Relaxed structures: MgSnSb2

In MgSnSb2, one Sn atom in 10 was replaced by Si, Ga or In. All runs used one cell of 40 atoms, in which the atoms and the lattice relaxed.

MgSnSb2 (started in I-42d), relaxed in B1WC (VASP):
{"group": "I-4", "cell": {"a": 6.486, "c": 12.803}, "sites": [["Mg", "2a", 0, 0, 0], ["Mg", "2c", 0, 0.5, 0.25], ["Sb", "8g", 0.2495, 0.25, 0.125], ["Sn", "2b", 0, 0, 0.5], ["Sn", "2d", 0, 0.5, 0.75]]}

Si substituting for Sn in MgSnSb2 (I-42d), 1 in 10, relaxed in r2SCAN (our DFT code):
{"group": "I-4", "cell": {"a": 14.63, "c": 12.813}, "sites": [["Mg", "2b", 0, 0, 0.5], ["Mg", "2c", 0, 0.5, 0.25], ["Mg", "8g", 0.0986, 0.6987, 0.9943], ["Mg", "8g", 0.1016, 0.2022, 0.749], ["Sb", "8g", 0.0467, 0.3597, 0.863], ["Sb", "8g", 0.0492, 0.8507, 0.6265], ["Sb", "8g", 0.0514, 0.3512, 0.3765], ["Sb", "8g", 0.0525, 0.8484, 0.1229], ["Sb", "8g", 0.2469, 0.2523, 0.1222], ["Si", "2d", 0, 0.5, 0.75], ["Sn", "2a", 0, 0, 0], ["Sn", "8g", 0.0975, 0.697, 0.5049], ["Sn", "8g", 0.0981, 0.2005, 0.2495]]}

Si substituting for Sn in MgSnSb2 (I-42d), 1 in 10, relaxed in PBEsol (our DFT code):
{"group": "I-4", "cell": {"a": 14.578, "c": 12.742}, "sites": [["Mg", "2b", 0, 0, 0.5], ["Mg", "2c", 0, 0.5, 0.25], ["Mg", "8g", 0.0981, 0.6988, 0.9935], ["Mg", "8g", 0.1021, 0.2023, 0.7488], ["Sb", "8g", 0.047, 0.3597, 0.8624], ["Sb", "8g", 0.049, 0.8509, 0.6268], ["Sb", "8g", 0.0518, 0.3515, 0.3767], ["Sb", "8g", 0.0529, 0.8482, 0.1227], ["Sb", "8g", 0.2466, 0.2524, 0.1218], ["Si", "2d", 0, 0.5, 0.75], ["Sn", "2a", 0, 0, 0], ["Sn", "8g", 0.0972, 0.697, 0.5052], ["Sn", "8g", 0.0979, 0.2006, 0.2495]]}

Si substituting for Sn in MgSnSb2 (I-42d), 1 in 10, relaxed in B1WC (VASP):
{"group": "I-4", "cell": {"a": 14.46, "c": 12.704}, "sites": [["Mg", "2b", 0, 0, 0.5], ["Mg", "2c", 0, 0.5, 0.25], ["Mg", "8g", 0.0982, 0.6989, 0.9937], ["Mg", "8g", 0.102, 0.2021, 0.7489], ["Sb", "8g", 0.0471, 0.3596, 0.8627], ["Sb", "8g", 0.0492, 0.8507, 0.6267], ["Sb", "8g", 0.0518, 0.3514, 0.3766], ["Sb", "8g", 0.0525, 0.8483, 0.1228], ["Sb", "8g", 0.2465, 0.2525, 0.122], ["Si", "2d", 0, 0.5, 0.75], ["Sn", "2a", 0, 0, 0], ["Sn", "8g", 0.0972, 0.697, 0.505], ["Sn", "8g", 0.098, 0.2006, 0.2496]]}

Si substituting for Sn in MgSnSb2 (I-42d), 1 in 10, relaxed in HSE06 (VASP):
{"group": "I-4", "cell": {"a": 14.594, "c": 12.787}, "sites": [["Mg", "2b", 0, 0, 0.5], ["Mg", "2c", 0, 0.5, 0.25], ["Mg", "8g", 0.0985, 0.6987, 0.9944], ["Mg", "8g", 0.1017, 0.2023, 0.749], ["Sb", "8g", 0.0468, 0.3598, 0.8632], ["Sb", "8g", 0.0494, 0.8506, 0.6265], ["Sb", "8g", 0.0513, 0.351, 0.3764], ["Sb", "8g", 0.0523, 0.8485, 0.1229], ["Sb", "8g", 0.2467, 0.2523, 0.1221], ["Si", "2d", 0, 0.5, 0.75], ["Sn", "2a", 0, 0, 0], ["Sn", "8g", 0.0975, 0.6971, 0.5049], ["Sn", "8g", 0.0981, 0.2005, 0.2495]]}

Ga substituting for Sn in MgSnSb2 (I-42d), 1 in 10, relaxed in r2SCAN (our DFT code):
{"group": "I-4", "cell": {"a": 14.639, "c": 12.833}, "sites": [["Ga", "2d", 0, 0.5, 0.75], ["Mg", "2b", 0, 0, 0.5], ["Mg", "2c", 0, 0.5, 0.25], ["Mg", "8g", 0.0969, 0.6995, 0.9958], ["Mg", "8g", 0.0995, 0.2022, 0.7519], ["Sb", "8g", 0.0476, 0.3571, 0.8668], ["Sb", "8g", 0.0494, 0.8497, 0.6249], ["Sb", "8g", 0.0507, 0.3509, 0.3767], ["Sb", "8g", 0.0509, 0.8491, 0.1247], ["Sb", "8g", 0.2493, 0.7501, 0.3757], ["Sn", "2a", 0, 0, 0], ["Sn", "8g", 0.1, 0.2004, 0.2505], ["Sn", "8g", 0.1004, 0.6967, 0.503]]}

Ga substituting for Sn in MgSnSb2 (I-42d), 1 in 10, relaxed in PBEsol (our DFT code):
{"group": "I-4", "cell": {"a": 14.581, "c": 12.767}, "sites": [["Ga", "2d", 0, 0.5, 0.75], ["Mg", "2b", 0, 0, 0.5], ["Mg", "2c", 0, 0.5, 0.25], ["Mg", "8g", 0.0965, 0.6997, 0.9953], ["Mg", "8g", 0.0996, 0.2021, 0.7521], ["Sb", "8g", 0.0478, 0.3574, 0.8662], ["Sb", "8g", 0.0493, 0.8497, 0.6249], ["Sb", "8g", 0.0508, 0.8489, 0.1247], ["Sb", "8g", 0.0511, 0.3512, 0.377], ["Sb", "8g", 0.2493, 0.7504, 0.3758], ["Sn", "2a", 0, 0, 0], ["Sn", "8g", 0.1002, 0.2006, 0.2505], ["Sn", "8g", 0.1003, 0.6967, 0.503]]}

Ga substituting for Sn in MgSnSb2 (I-42d), 1 in 10, relaxed in HSE06 (VASP):
{"group": "I-4", "cell": {"a": 14.603, "c": 12.811}, "sites": [["Ga", "2d", 0, 0.5, 0.75], ["Mg", "2b", 0, 0, 0.5], ["Mg", "2c", 0, 0.5, 0.25], ["Mg", "8g", 0.0969, 0.6996, 0.996], ["Mg", "8g", 0.0994, 0.2022, 0.752], ["Sb", "8g", 0.0479, 0.357, 0.8672], ["Sb", "8g", 0.0496, 0.8496, 0.6248], ["Sb", "8g", 0.0506, 0.3507, 0.3767], ["Sb", "8g", 0.0506, 0.8492, 0.1248], ["Sb", "8g", 0.2494, 0.75, 0.3756], ["Sn", "2a", 0, 0, 0], ["Sn", "8g", 0.1001, 0.2004, 0.2505], ["Sn", "8g", 0.1005, 0.6969, 0.5028]]}

In substituting for Sn in MgSnSb2 (I-42d), 1 in 10, relaxed in r2SCAN (our DFT code):
{"group": "I-4", "cell": {"a": 14.669, "c": 12.907}, "sites": [["In", "2d", 0, 0.5, 0.75], ["Mg", "2b", 0, 0, 0.5], ["Mg", "2c", 0, 0.5, 0.25], ["Mg", "8g", 0.0982, 0.7005, 0.9998], ["Mg", "8g", 0.0983, 0.2008, 0.7522], ["Sb", "8g", 0.0496, 0.8501, 0.1262], ["Sb", "8g", 0.0498, 0.3503, 0.3756], ["Sb", "8g", 0.0499, 0.8495, 0.624], ["Sb", "8g", 0.0499, 0.3501, 0.8753], ["Sb", "8g", 0.2477, 0.251, 0.6262], ["Sn", "2a", 0, 0, 0], ["Sn", "8g", 0.1012, 0.2001, 0.2507], ["Sn", "8g", 0.102, 0.699, 0.4995]]}

In substituting for Sn in MgSnSb2 (I-42d), 1 in 10, relaxed in PBEsol (our DFT code):
{"group": "I-4", "cell": {"a": 14.612, "c": 12.839}, "sites": [["In", "2d", 0, 0.5, 0.75], ["Mg", "2b", 0, 0, 0.5], ["Mg", "2c", 0, 0.5, 0.25], ["Mg", "8g", 0.098, 0.2006, 0.7524], ["Mg", "8g", 0.0982, 0.7007, 0.9998], ["Sb", "8g", 0.0494, 0.8501, 0.1264], ["Sb", "8g", 0.0498, 0.3504, 0.8751], ["Sb", "8g", 0.0498, 0.8494, 0.6238], ["Sb", "8g", 0.05, 0.3505, 0.3758], ["Sb", "8g", 0.2472, 0.251, 0.6263], ["Sn", "2a", 0, 0, 0], ["Sn", "8g", 0.1014, 0.2002, 0.2508], ["Sn", "8g", 0.102, 0.6989, 0.4994]]}

In substituting for Sn in MgSnSb2 (I-42d), 1 in 10, relaxed in HSE06 (VASP):
{"group": "I-4", "cell": {"a": 14.635, "c": 12.879}, "sites": [["In", "2d", 0, 0.5, 0.75], ["Mg", "2b", 0, 0, 0.5], ["Mg", "2c", 0, 0.5, 0.25], ["Mg", "8g", 0.0982, 0.7005, 0.9999], ["Mg", "8g", 0.0983, 0.2007, 0.7523], ["Sb", "8g", 0.0493, 0.8502, 0.1262], ["Sb", "8g", 0.0497, 0.35, 0.3756], ["Sb", "8g", 0.05, 0.3502, 0.8754], ["Sb", "8g", 0.05, 0.8494, 0.6239], ["Sb", "8g", 0.2478, 0.2509, 0.6262], ["Sn", "2a", 0, 0, 0], ["Sn", "8g", 0.1012, 0.2001, 0.2507], ["Sn", "8g", 0.102, 0.6991, 0.4995]]}
